Relaxed structures: CsCaAt3

The amount of I in CsCaAt3 was varied, by putting it in place of one At atom (4-fold site) in cells of 30, 20 and 10 atoms. In each cell the atoms and the lattice relaxed.

CsCaAt3 (Cmcm), relaxed in PBEsol (VASP):
{"group": "Cmcm", "cell": {"a": 4.694, "b": 15.696, "c": 12.345}, "sites": [["At", "4c", 0, 0.0497, 0.25], ["At", "8f", 0, 0.3632, 0.0397], ["Ca", "4a", 0, 0, 0], ["Cs", "4c", 0, 0.2517, 0.75]]}

I substituting for At (4-fold site) in CsCaAt3 (Cmcm), 5.56% I, relaxed in r2SCAN (VASP):
{"group": "Amm2", "cell": {"a": 12.416, "b": 14.349, "c": 16.249}, "sites": [["At", "2a", 0, 0, 0.2844], ["At", "4c", 0.2071, 0, 0.9665], ["At", "4c", 0.2927, 0, 0.6996], ["At", "4d", 0, 0.1664, 0.7808], ["At", "4e", 0.5, 0.1664, 0.8852], ["At", "8f", 0.2082, 0.1671, 0.4669], ["At", "8f", 0.2941, 0.1663, 0.2003], ["Ca", "4c", 0.2543, 0, 0.3344], ["Ca", "8f", 0.25, 0.1666, 0.833], ["Cs", "2a", 0, 0, 0.5849], ["Cs", "2b", 0.5, 0, 0.0796], ["Cs", "4d", 0, 0.1658, 0.0876], ["Cs", "4e", 0.5, 0.1653, 0.5784], ["I", "2b", 0.5, 0, 0.3856]]}

I substituting for At (4-fold site) in CsCaAt3 (Cmcm), 5.56% I, relaxed in PBEsol (VASP):
{"group": "Amm2", "cell": {"a": 12.286, "b": 14.086, "c": 15.722}, "sites": [["At", "2a", 0, 0, 0.2852], ["At", "4c", 0.2099, 0, 0.9699], ["At", "4c", 0.29, 0, 0.6965], ["At", "4d", 0, 0.1664, 0.783], ["At", "4e", 0.5, 0.1665, 0.8833], ["At", "8f", 0.2103, 0.1668, 0.4699], ["At", "8f", 0.291, 0.1666, 0.1969], ["Ca", "4c", 0.2545, 0, 0.3342], ["Ca", "8f", 0.25, 0.1666, 0.8332], ["Cs", "2a", 0, 0, 0.5847], ["Cs", "2b", 0.5, 0, 0.0811], ["Cs", "4d", 0, 0.1663, 0.0858], ["Cs", "4e", 0.5, 0.1658, 0.5801], ["I", "2b", 0.5, 0, 0.3837]]}

I substituting for At (4-fold site) in CsCaAt3 (Cmcm), 8.33% I, relaxed in r2SCAN (VASP):
20
Lattice="-2.3912 8.1286 0 9.5648 -0.0001 0 -4.7824 0 -12.3827" pbc="T T T"
Ca -2.391 8.113 -12.317
At -2.387 2.164 -11.838
At 2.387 2.164 -11.827
Cs -4.767 4.139 -9.287
Cs -0.015 4.167 -9.287
I -2.397 7.265 -9.287
At 2.399 7.289 -9.287
At -2.387 2.164 -6.736
At 2.387 2.164 -6.747
Ca -2.391 8.113 -6.257
Ca 4.781 0.008 -6.178
At -0.002 5.962 -5.665
At 4.784 5.961 -5.666
At 0 0.837 -3.123
At 4.782 0.837 -3.068
Cs 2.391 4.005 -3.099
Cs 7.174 4.005 -3.093
At 0.001 5.961 -0.525
At 4.781 5.962 -0.526
Ca -0.001 0.008 -0.013

I substituting for At (4-fold site) in CsCaAt3 (Cmcm), 8.33% I, relaxed in PBEsol (VASP):
20
Lattice="-2.3471 7.876 0 9.3865 -0.0006 0 -4.6933 0.0003 -12.2471" pbc="T T T"
Ca -2.346 7.86 -12.18
At -2.342 2.145 -11.738
At 2.342 2.145 -11.729
Cs -4.68 4.002 -9.185
Cs -0.012 4.024 -9.185
I -2.352 7.057 -9.185
At 2.354 7.094 -9.185
At -2.342 2.145 -6.633
At 2.342 2.145 -6.642
Ca -2.346 7.86 -6.19
Ca 4.692 0.009 -6.109
At 0 5.73 -5.629
At 4.692 5.728 -5.631
At -0.001 0.782 -3.093
Cs 2.346 3.891 -3.063
Cs 7.039 3.891 -3.06
At 4.693 0.782 -3.031
At -0.001 5.728 -0.493
At 4.693 5.73 -0.495
Ca -0.001 0.009 -0.015

I substituting for At (4-fold site) in CsCaAt3 (Cmcm), 16.7% I, relaxed in r2SCAN (VASP):
10
Lattice="-4.7824 0 0 -2.3912 8.1536 0 0 0 -12.2839" pbc="T T T"
Ca -2.391 8.146 -12.232
At -2.391 2.16 -11.709
Cs -4.782 4.208 -9.213
I -2.391 7.283 -9.213
At -2.391 2.16 -6.716
Ca -2.391 8.146 -6.193
At -4.782 5.988 -5.614
At -4.782 0.843 -3.071
Cs -2.391 4 -3.071
At -4.782 5.988 -0.528

I substituting for At (4-fold site) in CsCaAt3 (Cmcm), 16.7% I, relaxed in PBEsol (VASP):
10
Lattice="-4.6954 0 0 -2.3477 7.9008 0 0 0 -12.1484" pbc="T T T"
Ca -2.348 7.894 -12.097
At -2.348 2.142 -11.61
Cs -4.695 4.069 -9.111
I -2.348 7.078 -9.111
At -2.348 2.142 -6.613
Ca -2.348 7.894 -6.126
At -4.695 5.757 -5.574
At -4.695 0.786 -3.037
Cs -2.348 3.886 -3.037
At -4.695 5.757 -0.5
